Relaxed structures: P-3m1 MgCl2(0001) on C2/c CaGa4O7(100)

9 cells of MgCl2(0001) on 2 of CaGa4O7(100), with [11-20] along [01-1]; the film is strained by +3.6% and −2.9% in the plane and +0.0% along its normal. The learned potential PET-MAD placed the film on the substrate, for up to three pairs of terminations. DFT then relaxed up to 6 Å on each side of the interface, with the rest of the substrate held and the rest of the film rigid, and the same atoms of each slab alone.

The interface (12 Ca, 72 Cl, 48 Ga, 36 Mg and 84 O atoms), relaxed in r2SCAN+rVV10:
252
Lattice="5.6186 9.1174 0 -5.6186 9.1174 0 0 0 53.76" pbc="T T F"
O -1.784 8.903 6.503
O 3.835 8.903 6.503
Ca -0.865 6.83 7.061
Ca -0.865 15.947 7.061
O -1.94 4.707 7.234
O -1.94 13.824 7.234
O 0.182 2.348 7.386
O 0.182 11.465 7.386
O 0.648 5.308 7.554
Ga -0.726 9.978 7.59
Ga 4.892 9.978 7.59
O 0.648 14.426 7.554
Ga -3.163 8.761 7.8
Ga 2.456 8.761 7.8
Ga -0.482 3.899 7.973
Ga -0.482 13.016 7.973
Ga -3.302 5.393 8.195
Ga 2.317 5.393 8.195
O -2.677 7.108 8.347
O 2.942 7.108 8.347
O -5.015 8.671 8.261
O 0.604 8.671 8.261
O -2.253 10.122 8.713
O 3.365 10.122 8.713
O -0.721 3.959 9.889
O 2.071 4.842 9.947
O -0.721 13.077 9.889
O 2.07 13.96 9.947
Ga -4.955 8.317 10.241
Ga 0.663 8.317 10.241
Ga -2.144 9.911 10.536
Ga 3.474 9.911 10.536
Ga 0.449 5.078 10.833
O -0.161 6.786 10.789
Ga 0.449 14.196 10.833
O -0.161 15.903 10.789
Ga -2.295 3.913 10.903
Ga -2.296 13.03 10.903
O -3.28 8.521 10.954
O 2.338 8.521 10.954
O -0.389 9.644 10.95
O 5.229 9.644 10.95
O -2.831 11.376 11.323
O 2.788 11.376 11.323
Ca 0.849 1.873 12.402
O 0.849 4.217 12.402
O -1.96 4.9 12.402
Ca -1.96 7.244 12.402
Ca 3.658 7.244 12.402
Ca 0.849 10.99 12.402
O 0.849 13.335 12.402
O -1.96 14.018 12.402
O -0.92 2.282 13.842
O -3.729 6.835 13.842
O 1.89 6.835 13.842
O -0.694 8.518 13.845
O 4.925 8.518 13.845
O -3.503 9.717 13.845
O 2.116 9.717 13.845
O -0.92 11.4 13.842
Ga -1.513 3.985 13.931
Ga 1.296 5.132 13.931
Ga -1.513 13.102 13.931
Ga 1.296 14.25 13.931
Ga -4.585 8.334 14.43
Ga 1.034 8.334 14.43
Ga -1.775 9.901 14.43
Ga 3.843 9.901 14.43
O -0.354 5.138 14.838
O -3.163 13.097 14.838
O 2.455 13.097 14.838
O -0.354 14.255 14.838
O -4.694 8.538 16.296
O 0.925 8.538 16.296
O -1.884 9.697 16.296
O 3.734 9.697 16.296
Ga -0.463 5.342 16.705
Ga -3.272 12.893 16.705
Ga 2.346 12.893 16.705
Ga -0.463 14.46 16.705
Ga -0.725 8.544 17.203
Ga 4.893 8.544 17.203
Ga -3.534 9.691 17.203
Ga 2.084 9.691 17.203
O -1.545 3.959 17.29
O 1.265 5.158 17.29
O -1.319 6.841 17.292
O -4.128 11.394 17.292
O 1.491 11.394 17.292
O -1.545 13.077 17.29
O 1.265 14.275 17.29
O -1.319 15.958 17.292
Ca -0.278 2.686 18.732
Ca -3.087 6.432 18.732
Ca 2.531 6.432 18.732
O -3.087 8.776 18.732
O 2.531 8.776 18.732
O -0.278 9.459 18.732
O 5.341 9.459 18.732
Ca -0.278 11.803 18.732
O -2.195 11.413 19.835
O 3.396 11.417 19.792
O 0.943 4.021 20.173
O -1.793 5.162 20.191
Ga -2.717 9.746 20.239
Ga 2.887 9.757 20.227
O 0.931 13.154 20.172
O -1.803 14.303 20.218
O 0.713 6.869 20.292
Ga 0.142 8.588 20.293
O 0.724 16.014 20.32
Ga 0.147 17.734 20.306
Ga -2.921 12.876 20.587
Ga 2.69 12.877 20.568
Ga -0.105 5.353 20.889
Ga -0.105 14.493 20.878
O -1.467 8.818 21.207
O 4.148 8.858 21.2
O 1.315 9.699 21.247
O -4.292 9.72 21.263
O -2.84 12.722 22.414
O 2.754 12.655 22.389
O -0.108 4.935 22.83
O -2.393 6.573 22.826
O -0.09 14.137 22.847
O 3.194 6.68 22.902
Ga -1.695 8.256 22.963
Ga 3.897 8.364 22.966
Ga 1.067 9.778 23.15
Ga -4.509 9.788 23.182
Ga -1.942 4.89 23.3
Ga -1.948 14.107 23.294
Ga 1.253 3.743 23.534
Ga 1.22 12.815 23.495
O -0.013 8.332 23.6
O -0.042 17.511 23.593
O 0.342 11.31 23.738
O 0.456 2.202 23.842
O -3.045 8.988 23.922
O 2.58 9.128 23.943
Ca -4.177 6.87 24.143
Ca 1.552 7.003 24.409
O 2.313 4.821 24.617
O 2.293 13.855 24.598
Cl -2.016 3.38 27.04
Cl -0.156 6.44 27.012
Cl -0.2 12.54 26.975
Cl -0.182 0.347 27.075
Cl 1.662 3.357 27.103
Cl -3.958 6.523 27.075
Cl 3.55 6.498 27.053
Cl 1.673 9.446 27.053
Cl -2.058 9.472 27.059
Mg 1.694 13.49 28.309
Mg -0.18 4.357 28.426
Mg -3.934 10.47 28.446
Mg -0.199 10.492 28.365
Mg 3.571 10.482 28.398
Mg -2.071 13.502 28.359
Mg -2.048 7.491 28.458
Mg 1.69 7.469 28.504
Mg -0.206 16.608 28.503
Cl -2.065 5.411 29.729
Cl 1.672 11.491 29.735
Cl -0.184 14.508 29.734
Cl -0.202 2.344 29.83
Cl 1.688 5.401 29.781
Cl -3.922 8.447 29.841
Cl -0.188 8.451 29.805
Cl 3.546 8.466 29.838
Cl -2.031 11.491 29.779
Cl 1.683 3.266 32.874
Cl -0.19 6.305 32.874
Cl 3.556 6.305 32.874
Cl -2.062 9.344 32.874
Cl 1.683 9.344 32.874
Cl 5.429 9.344 32.874
Cl -0.19 12.383 32.874
Cl 3.556 12.383 32.874
Cl 1.683 15.422 32.874
Mg -0.189 4.268 34.237
Mg -2.062 7.307 34.237
Mg 1.684 7.307 34.237
Mg -3.935 10.346 34.237
Mg -0.189 10.346 34.237
Mg 3.557 10.346 34.237
Mg -2.062 13.386 34.237
Mg 1.684 13.386 34.237
Mg -0.189 16.425 34.237
Cl -0.189 2.232 35.6
Cl -2.062 5.271 35.6
Cl 1.683 5.271 35.6
Cl -3.935 8.311 35.6
Cl -0.189 8.311 35.6
Cl 3.556 8.311 35.6
Cl -2.062 11.35 35.6
Cl 1.683 11.35 35.6
Cl -0.189 14.389 35.6
Cl 1.683 3.266 38.717
Cl -0.19 6.305 38.717
Cl 3.556 6.305 38.717
Cl -2.062 9.344 38.717
Cl 1.683 9.344 38.717
Cl 5.429 9.344 38.717
Cl -0.19 12.383 38.717
Cl 3.556 12.383 38.717
Cl 1.683 15.422 38.717
Mg -0.189 4.268 40.08
Mg -2.062 7.307 40.08
Mg 1.684 7.307 40.08
Mg -3.935 10.346 40.08
Mg -0.189 10.346 40.08
Mg 3.557 10.346 40.08
Mg -2.062 13.386 40.08
Mg 1.684 13.386 40.08
Mg -0.189 16.425 40.08
Cl -0.189 2.232 41.443
Cl -2.062 5.271 41.443
Cl 1.683 5.271 41.443
Cl -3.935 8.311 41.443
Cl -0.189 8.311 41.443
Cl 3.556 8.311 41.443
Cl -2.062 11.35 41.443
Cl 1.683 11.35 41.443
Cl -0.189 14.389 41.443
Cl 1.678 3.158 44.517
Cl -0.195 6.197 44.517
Cl 3.551 6.197 44.517
Cl -2.068 9.236 44.517
Cl 1.678 9.236 44.517
Cl 5.424 9.236 44.517
Cl -0.195 12.275 44.517
Cl 3.551 12.275 44.517
Cl 1.678 15.314 44.517
Mg -0.197 4.154 45.878
Mg -2.069 7.193 45.878
Mg 1.676 7.194 45.878
Mg -3.942 10.233 45.878
Mg -0.196 10.233 45.878
Mg 3.549 10.233 45.878
Mg -2.069 13.272 45.878
Mg 1.676 13.272 45.878
Mg -0.197 16.311 45.878
Cl -0.195 2.116 47.248
Cl -2.068 5.155 47.248
Cl 1.678 5.155 47.248
Cl -3.941 8.194 47.248
Cl -0.195 8.194 47.248
Cl 3.551 8.194 47.248
Cl -2.068 11.233 47.248
Cl 1.678 11.233 47.248
Cl -0.195 14.273 47.248

The strained slab of P-3m1 MgCl2(0001) alone (72 Cl and 36 Mg atoms), relaxed in r2SCAN+rVV10:
108
Lattice="5.6186 9.1174 0 -5.6186 9.1174 0 0 0 33.6" pbc="T T F"
Cl 1.659 3.373 6.706
Cl -0.214 6.414 6.704
Cl 3.531 6.415 6.706
Cl -2.086 9.454 6.704
Cl 1.658 9.453 6.705
Cl 5.403 9.453 6.705
Cl -0.215 12.492 6.705
Cl 3.531 12.493 6.705
Cl 1.659 15.532 6.704
Mg -0.215 4.376 8.077
Mg -2.088 7.416 8.076
Mg 1.657 7.416 8.079
Mg -3.961 10.454 8.077
Mg -0.215 10.455 8.077
Mg 3.53 10.455 8.077
Mg -2.089 13.492 8.077
Mg 1.657 13.494 8.077
Mg -0.216 16.53 8.076
Cl -0.214 2.334 9.439
Cl -2.087 5.373 9.438
Cl 1.659 5.372 9.44
Cl -3.96 8.41 9.438
Cl -0.214 8.412 9.44
Cl 3.531 8.411 9.437
Cl -2.087 11.45 9.439
Cl 1.66 11.452 9.439
Cl -0.214 14.487 9.438
Cl 1.664 3.234 12.523
Cl -0.209 6.273 12.523
Cl 3.537 6.273 12.523
Cl -2.082 9.312 12.523
Cl 1.664 9.312 12.523
Cl 5.41 9.312 12.523
Cl -0.209 12.351 12.523
Cl 3.537 12.351 12.523
Cl 1.664 15.39 12.523
Mg -0.208 4.236 13.886
Mg -2.081 7.275 13.886
Mg 1.664 7.275 13.886
Mg -3.954 10.315 13.886
Mg -0.208 10.315 13.886
Mg 3.537 10.315 13.886
Mg -2.081 13.354 13.886
Mg 1.664 13.354 13.886
Mg -0.208 16.393 13.886
Cl -0.209 2.2 15.248
Cl -2.082 5.24 15.248
Cl 1.664 5.24 15.248
Cl -3.954 8.279 15.248
Cl -0.209 8.279 15.248
Cl 3.537 8.279 15.248
Cl -2.082 11.318 15.248
Cl 1.664 11.318 15.248
Cl -0.209 14.357 15.248
Cl 1.664 3.234 18.365
Cl -0.209 6.273 18.365
Cl 3.537 6.273 18.365
Cl -2.082 9.312 18.365
Cl 1.664 9.312 18.365
Cl 5.41 9.312 18.365
Cl -0.209 12.351 18.365
Cl 3.537 12.351 18.365
Cl 1.664 15.39 18.365
Mg -0.208 4.236 19.729
Mg -2.081 7.275 19.729
Mg 1.664 7.275 19.729
Mg -3.954 10.315 19.729
Mg -0.208 10.315 19.729
Mg 3.537 10.315 19.729
Mg -2.081 13.354 19.729
Mg 1.664 13.354 19.729
Mg -0.208 16.393 19.729
Cl -0.209 2.2 21.091
Cl -2.082 5.24 21.091
Cl 1.664 5.24 21.091
Cl -3.954 8.279 21.091
Cl -0.209 8.279 21.091
Cl 3.537 8.279 21.091
Cl -2.082 11.318 21.091
Cl 1.664 11.318 21.091
Cl -0.209 14.357 21.091
Cl 1.659 3.126 24.165
Cl -0.214 6.165 24.165
Cl 3.532 6.165 24.165
Cl -2.087 9.204 24.165
Cl 1.659 9.204 24.165
Cl 5.404 9.204 24.165
Cl -0.214 12.243 24.165
Cl 3.532 12.243 24.165
Cl 1.659 15.283 24.165
Mg -0.216 4.123 25.526
Mg -2.089 7.162 25.526
Mg 1.657 7.162 25.526
Mg -3.962 10.201 25.526
Mg -0.216 10.201 25.526
Mg 3.53 10.201 25.526
Mg -2.089 13.24 25.526
Mg 1.657 13.24 25.526
Mg -0.216 16.279 25.526
Cl -0.214 2.084 26.896
Cl -2.087 5.123 26.896
Cl 1.658 5.123 26.896
Cl -3.96 8.163 26.896
Cl -0.214 8.163 26.896
Cl 3.531 8.163 26.896
Cl -2.087 11.202 26.896
Cl 1.658 11.202 26.896
Cl -0.214 14.241 26.896

The interface (12 Ca, 72 Cl, 48 Ga, 36 Mg and 84 O atoms), relaxed in r2SCAN+rVV10:
252
Lattice="5.6186 9.1174 0 -5.6186 9.1174 0 0 0 53.76" pbc="T T F"
O 0.359 2.425 6.824
O 0.359 11.542 6.824
O -2.313 3.755 7.053
O 0.503 5.357 7.126
O -2.425 6.719 7.058
O 3.194 6.719 7.058
O -2.313 12.872 7.053
O 0.503 14.474 7.126
Ga -0.569 3.954 7.335
Ga -0.569 13.071 7.335
Ga -0.196 0.906 7.36
Ga 2.259 5.162 7.369
Ga -0.196 10.023 7.36
Ga 2.259 14.28 7.369
Ga -2.974 8.156 7.814
Ga 2.644 8.156 7.814
O -4.801 8.608 7.881
O 0.818 8.608 7.881
O -1.913 9.679 7.899
O 3.706 9.679 7.899
O -0.64 3.868 9.35
O -0.64 12.986 9.35
O 2.172 5.159 9.36
O 2.172 14.276 9.36
Ga -5.008 8.246 9.734
Ga 0.611 8.246 9.734
Ga -2.085 10.003 9.759
Ga 3.534 10.003 9.759
O -3.126 8.408 9.932
O 2.492 8.408 9.932
Ga -2.289 4.003 10.181
Ga 0.511 5.066 10.154
Ga -2.289 13.121 10.181
Ga 0.511 14.184 10.154
O -0.375 9.677 10.331
O 5.244 9.677 10.331
O -0.135 6.773 10.398
O -2.941 11.408 10.421
O 2.678 11.408 10.421
O -0.135 15.89 10.398
Ca 0.849 1.873 11.76
O 0.849 4.217 11.76
O -1.96 4.9 11.76
Ca -1.96 7.244 11.76
Ca 3.658 7.244 11.76
Ca 0.849 10.99 11.76
O 0.849 13.335 11.76
O -1.96 14.018 11.76
O -0.92 2.282 13.2
O -3.729 6.835 13.2
O 1.89 6.835 13.2
O -0.694 8.518 13.203
O 4.925 8.518 13.203
O -3.503 9.717 13.203
O 2.116 9.717 13.203
O -0.92 11.4 13.2
Ga -1.513 3.985 13.289
Ga 1.296 5.132 13.289
Ga -1.513 13.102 13.289
Ga 1.296 14.25 13.289
Ga -4.585 8.334 13.788
Ga 1.034 8.334 13.788
Ga -1.775 9.901 13.788
Ga 3.843 9.901 13.788
O -0.354 5.138 14.196
O -3.163 13.097 14.196
O 2.455 13.097 14.196
O -0.354 14.255 14.196
O -4.694 8.538 15.654
O 0.925 8.538 15.654
O -1.884 9.697 15.654
O 3.734 9.697 15.654
Ga -0.463 5.342 16.063
Ga -3.272 12.893 16.063
Ga 2.346 12.893 16.063
Ga -0.463 14.46 16.063
O -1.545 3.959 16.648
O 1.265 5.158 16.648
Ga -0.725 8.544 16.561
Ga 4.893 8.544 16.561
Ga -3.534 9.691 16.561
Ga 2.084 9.691 16.561
O -1.545 13.077 16.648
O 1.265 14.275 16.648
O -1.319 6.841 16.65
O -4.128 11.394 16.65
O 1.491 11.394 16.65
O -1.319 15.958 16.65
Ca -0.278 2.686 18.09
Ca -3.087 6.432 18.09
Ca 2.531 6.432 18.09
O -3.087 8.776 18.09
O 2.531 8.776 18.09
O -0.278 9.459 18.09
O 5.341 9.459 18.09
Ca -0.278 11.803 18.09
O 3.522 11.38 19.447
O 0.696 15.972 19.408
O 0.712 6.852 19.461
O -2.099 11.382 19.466
O 1.012 13.069 19.53
O 1.002 3.955 19.568
O -1.804 5.165 19.556
Ga 0.096 8.526 19.611
Ga -2.715 9.708 19.612
Ga 2.905 9.709 19.61
O -1.805 14.277 19.561
Ga 0.092 17.642 19.609
Ga -0.071 5.347 20.147
Ga -2.879 12.891 20.15
Ga 2.742 12.888 20.129
Ga -0.058 14.464 20.114
O -1.531 8.616 20.57
O 4.086 8.619 20.569
O -4.34 9.605 20.571
O 1.277 9.619 20.568
O 0.09 14.519 21.942
O -0.027 5.372 21.997
O -2.825 12.87 22
O 2.799 12.857 21.975
Ga -1.776 8.404 22.406
Ga 3.841 8.394 22.403
Ga -4.587 9.841 22.404
Ga 1.039 9.848 22.402
O 0.161 2.221 22.926
O 2.945 6.903 22.914
O 0.188 11.361 22.926
O -2.606 6.896 22.964
Ga 0.723 13.099 23.014
Ga 0.683 3.954 23.073
Ga -2.104 5.149 23.055
O -0.071 8.538 23.081
O -2.873 9.738 23.062
O 2.742 9.716 23.076
Ga -2.165 14.289 23.087
O -0.069 17.631 23.068
Ca 0.82 6.63 23.792
Ca -1.913 11.621 23.772
Ca 3.648 11.614 23.789
Ca 0.863 15.732 23.759
O -0.805 13.66 24.143
O -0.823 4.453 24.194
O 1.967 4.649 24.206
O 2.004 13.742 24.178
Cl 2.946 6.147 26.738
Cl -0.779 6.168 26.714
Cl 1.072 9.137 26.74
Cl 1.043 15.28 26.743
Cl 1.069 3.015 26.784
Cl -2.687 9.152 26.768
Cl 4.816 9.153 26.759
Cl -0.832 12.11 26.783
Cl 2.955 12.119 26.756
Mg -2.662 5.112 28.014
Mg 1.079 5.104 28.054
Mg -0.801 8.145 28.148
Mg 2.945 8.138 28.147
Mg 1.063 11.158 28.143
Mg -0.833 14.22 28.059
Mg -0.788 2.06 28.163
Mg -4.559 8.155 28.171
Mg -2.698 11.171 28.188
Cl -0.817 4.139 29.445
Cl 1.074 13.243 29.415
Cl -2.678 7.116 29.468
Cl 1.07 7.13 29.485
Cl -0.8 10.164 29.528
Cl 2.937 10.175 29.512
Cl -2.678 13.244 29.479
Cl -0.806 16.244 29.494
Cl -4.558 10.17 29.552
Cl 1.068 3.195 32.575
Cl -0.805 6.234 32.575
Cl 2.941 6.234 32.575
Cl -2.678 9.273 32.575
Cl 1.068 9.273 32.575
Cl 4.813 9.273 32.575
Cl -0.805 12.312 32.575
Cl 2.941 12.312 32.575
Cl 1.068 15.351 32.575
Mg -0.805 2.192 33.938
Mg -2.678 5.231 33.938
Mg 1.068 5.231 33.938
Mg -4.55 8.271 33.938
Mg -0.805 8.271 33.938
Mg 2.941 8.271 33.938
Mg -2.678 11.31 33.938
Mg 1.068 11.31 33.938
Mg -0.805 14.349 33.938
Cl -0.805 4.228 35.3
Cl -2.678 7.267 35.3
Cl 1.068 7.267 35.3
Cl -4.551 10.306 35.3
Cl -0.805 10.306 35.3
Cl 2.941 10.306 35.3
Cl -2.678 13.345 35.3
Cl 1.068 13.345 35.3
Cl -0.805 16.385 35.3
Cl 1.068 3.195 38.417
Cl -0.805 6.234 38.417
Cl 2.941 6.234 38.417
Cl -2.678 9.273 38.417
Cl 1.068 9.273 38.417
Cl 4.813 9.273 38.417
Cl -0.805 12.312 38.417
Cl 2.941 12.312 38.417
Cl 1.068 15.351 38.417
Mg -0.805 2.192 39.78
Mg -2.678 5.231 39.78
Mg 1.068 5.231 39.78
Mg -4.55 8.271 39.78
Mg -0.805 8.271 39.78
Mg 2.941 8.271 39.78
Mg -2.678 11.31 39.78
Mg 1.068 11.31 39.78
Mg -0.805 14.349 39.78
Cl -0.805 4.228 41.143
Cl -2.678 7.267 41.143
Cl 1.068 7.267 41.143
Cl -4.551 10.306 41.143
Cl -0.805 10.306 41.143
Cl 2.941 10.306 41.143
Cl -2.678 13.345 41.143
Cl 1.068 13.345 41.143
Cl -0.805 16.385 41.143
Cl 1.062 3.303 44.217
Cl -0.81 6.342 44.217
Cl 2.935 6.342 44.217
Cl -2.683 9.381 44.217
Cl 1.062 9.381 44.217
Cl 4.808 9.381 44.217
Cl -0.81 12.42 44.217
Cl 2.935 12.42 44.217
Cl 1.062 15.459 44.217
Mg -0.812 2.306 45.578
Mg -2.685 5.345 45.578
Mg 1.061 5.345 45.578
Mg -4.558 8.384 45.578
Mg -0.812 8.384 45.578
Mg 2.934 8.384 45.578
Mg -2.685 11.423 45.578
Mg 1.061 11.423 45.578
Mg -0.812 14.463 45.578
Cl -0.811 4.344 46.948
Cl -2.683 7.383 46.948
Cl 1.062 7.383 46.948
Cl -4.556 10.422 46.948
Cl -0.811 10.422 46.948
Cl 2.935 10.422 46.948
Cl -2.684 13.462 46.948
Cl 1.062 13.462 46.948
Cl -0.811 16.501 46.948

The interface (12 Ca, 72 Cl, 48 Ga, 36 Mg and 84 O atoms), relaxed in r2SCAN+rVV10:
252
Lattice="5.6186 9.1174 0 -5.6186 9.1174 0 0 0 53.76" pbc="T T F"
O -0.72 3.827 6.906
O 2.088 5.289 6.904
O -0.72 12.944 6.906
O 2.088 14.406 6.904
Ga -2.358 4.104 7.572
Ga 0.452 5.013 7.574
Ga -4.902 8.23 7.6
Ga 0.716 8.23 7.6
Ga -2.093 9.999 7.602
Ga 3.526 9.999 7.602
Ga -2.358 13.221 7.572
Ga 0.452 14.13 7.574
O -0.327 0.603 7.721
O -3.138 8.51 7.722
O 2.481 8.51 7.722
O -0.327 9.72 7.721
O -0.231 6.773 7.775
O -3.036 11.459 7.778
O 2.583 11.459 7.778
O -0.231 15.89 7.775
Ca 0.81 2.077 9.239
Ca -1.998 7.039 9.243
Ca 3.62 7.039 9.243
Ca 0.81 11.195 9.239
O 0.503 4.293 9.336
O -2.306 4.824 9.335
O 0.503 13.41 9.336
O -2.306 13.941 9.335
O -1.01 2.228 10.611
O -3.82 6.889 10.611
O 1.799 6.889 10.611
O -0.765 8.497 10.621
O 4.853 8.497 10.621
O -3.574 9.737 10.619
O 2.044 9.737 10.619
O -1.01 11.345 10.611
Ga -1.467 3.985 10.712
Ga 1.341 5.133 10.713
Ga -1.467 13.102 10.712
Ga 1.341 14.25 10.713
Ga -4.658 8.365 11.247
Ga 0.96 8.365 11.247
Ga -1.849 9.87 11.247
Ga 3.769 9.87 11.247
O -0.354 5.138 11.662
O -3.163 13.097 11.662
O 2.455 13.097 11.662
O -0.354 14.255 11.662
O -4.694 8.538 13.12
O 0.925 8.538 13.12
O -1.884 9.697 13.12
O 3.734 9.697 13.12
Ga -0.463 5.342 13.528
Ga -3.272 12.893 13.528
Ga 2.346 12.893 13.528
Ga -0.463 14.46 13.528
Ga -0.725 8.544 14.027
Ga 4.893 8.544 14.027
Ga -3.534 9.691 14.027
Ga 2.084 9.691 14.027
O -1.545 3.959 14.113
O 1.265 5.158 14.113
O -1.319 6.841 14.116
O -4.128 11.394 14.116
O 1.491 11.394 14.116
O -1.545 13.077 14.113
O 1.265 14.275 14.113
O -1.319 15.958 14.116
Ca -0.278 2.686 15.556
Ca -3.087 6.432 15.556
Ca 2.531 6.432 15.556
O -3.087 8.776 15.556
O 2.531 8.776 15.556
O -0.278 9.459 15.556
O 5.341 9.459 15.556
Ca -0.278 11.803 15.556
O 0.989 3.959 16.998
O -1.82 5.158 16.998
O 0.763 6.841 16.996
O -2.046 11.394 16.996
O 3.572 11.394 16.996
O 0.989 13.077 16.998
O -1.82 14.275 16.998
O 0.763 15.958 16.996
Ga 0.169 8.544 17.085
Ga -2.64 9.691 17.085
Ga 2.979 9.691 17.085
Ga 0.169 17.661 17.085
Ga -0.093 5.342 17.583
Ga -2.902 12.893 17.583
Ga 2.717 12.893 17.583
Ga -0.093 14.46 17.583
O -1.481 8.538 17.992
O 4.138 8.538 17.992
O -4.29 9.697 17.992
O 1.328 9.697 17.992
O -0.253 5.151 19.419
O -3.074 13.115 19.423
O 2.565 13.074 19.412
O -0.263 14.245 19.412
Ga -1.541 8.362 19.864
Ga 4.105 8.363 19.865
Ga -4.338 9.876 19.868
Ga 1.278 9.875 19.859
Ga -1.945 5.136 20.336
Ga 0.872 13.087 20.312
Ga 0.868 4.002 20.372
Ga -1.936 14.255 20.354
O 0.436 2.239 20.495
O -2.396 6.887 20.484
O 3.25 6.894 20.5
O 0.179 8.522 20.504
O -2.62 9.727 20.523
O 2.997 9.718 20.507
O 0.417 11.342 20.489
O 0.199 17.632 20.535
O -1.165 4.258 21.725
O 1.631 13.967 21.694
O 1.622 4.893 21.773
O -1.195 13.379 21.757
Ca 1.437 7.127 21.855
Ca 4.251 11.148 21.869
Ca -1.366 11.16 21.904
Ca -4.136 7.056 21.959
O -0.329 6.799 23.291
O -3.208 11.49 23.289
O 2.508 11.503 23.34
Ga -1.064 5.066 23.417
Ga 1.773 13.242 23.412
O -0.37 15.864 23.355
O -0.246 0.574 23.452
Ga 1.723 4.125 23.486
O -3.021 8.549 23.498
O 2.553 8.562 23.464
O -0.23 9.751 23.514
Ga -4.103 10.009 23.534
Ga -1.057 14.099 23.482
Ga -1.256 8.248 23.631
Ga 4.31 8.211 23.57
Ga 1.531 10.073 23.641
O -2.74 5.45 23.98
O 0.149 12.893 24.1
O 0.068 3.88 24.173
O 2.949 5.216 24.242
Cl -0.575 7.737 26.585
Cl 1.365 10.741 26.596
Cl -0.507 1.653 26.7
Cl -4.291 7.734 26.692
Cl 3.272 7.73 26.671
Cl -2.428 10.791 26.651
Cl -2.392 4.649 26.779
Cl 1.341 4.698 26.792
Cl -0.528 13.842 26.802
Mg -0.554 9.777 27.977
Mg 3.253 9.768 28.041
Mg -0.517 3.698 28.089
Mg -2.427 6.711 28.05
Mg 1.366 6.717 28.059
Mg -4.275 9.774 28.073
Mg -2.404 12.842 28.076
Mg 1.345 12.822 28.062
Mg -0.511 15.845 28.134
Cl 1.325 8.78 29.345
Cl -0.534 5.783 29.432
Cl -2.38 8.772 29.388
Cl -0.513 11.767 29.398
Cl 3.197 11.769 29.437
Cl 1.36 2.677 29.461
Cl 3.213 5.766 29.486
Cl 5.095 8.781 29.457
Cl 1.366 14.858 29.481
Cl -0.522 1.792 32.519
Cl -2.395 4.831 32.519
Cl 1.35 4.831 32.519
Cl -4.268 7.87 32.519
Cl -0.522 7.87 32.519
Cl 3.223 7.87 32.519
Cl -2.395 10.909 32.519
Cl 1.351 10.909 32.519
Cl -0.522 13.948 32.519
Mg -0.522 3.829 33.882
Mg -2.395 6.868 33.882
Mg 1.351 6.868 33.882
Mg -4.268 9.907 33.882
Mg -0.522 9.907 33.882
Mg 3.224 9.907 33.882
Mg -2.395 12.946 33.882
Mg 1.351 12.946 33.882
Mg -0.522 15.985 33.882
Cl 1.351 2.825 35.245
Cl -0.522 5.864 35.245
Cl 3.224 5.864 35.245
Cl -2.395 8.903 35.245
Cl 1.351 8.903 35.245
Cl 5.097 8.903 35.245
Cl -0.522 11.943 35.245
Cl 3.224 11.943 35.245
Cl 1.351 14.982 35.245
Cl -0.522 1.792 38.362
Cl -2.395 4.831 38.362
Cl 1.35 4.831 38.362
Cl -4.268 7.87 38.362
Cl -0.522 7.87 38.362
Cl 3.223 7.87 38.362
Cl -2.395 10.909 38.362
Cl 1.351 10.909 38.362
Cl -0.522 13.948 38.362
Mg -0.522 3.829 39.725
Mg -2.395 6.868 39.725
Mg 1.351 6.868 39.725
Mg -4.268 9.907 39.725
Mg -0.522 9.907 39.725
Mg 3.224 9.907 39.725
Mg -2.395 12.946 39.725
Mg 1.351 12.946 39.725
Mg -0.522 15.985 39.725
Cl 1.351 2.825 41.087
Cl -0.522 5.864 41.087
Cl 3.224 5.864 41.087
Cl -2.395 8.903 41.087
Cl 1.351 8.903 41.087
Cl 5.097 8.903 41.087
Cl -0.522 11.943 41.087
Cl 3.224 11.943 41.087
Cl 1.351 14.982 41.087
Cl -0.528 1.9 44.162
Cl -2.401 4.939 44.162
Cl 1.345 4.939 44.162
Cl -4.273 7.978 44.162
Cl -0.528 7.978 44.162
Cl 3.218 7.978 44.162
Cl -2.401 11.017 44.162
Cl 1.345 11.017 44.162
Cl -0.528 14.056 44.162
Mg -0.529 3.942 45.523
Mg -2.402 6.981 45.523
Mg 1.344 6.981 45.523
Mg -4.275 10.021 45.523
Mg -0.529 10.021 45.523
Mg 3.217 10.021 45.523
Mg -2.402 13.06 45.523
Mg 1.344 13.06 45.523
Mg -0.529 16.099 45.523
Cl 1.345 2.942 46.893
Cl -0.528 5.981 46.893
Cl 3.218 5.981 46.893
Cl -2.401 9.02 46.893
Cl 1.345 9.02 46.893
Cl 5.091 9.02 46.893
Cl -0.528 12.059 46.893
Cl 3.218 12.059 46.893
Cl 1.345 15.098 46.893
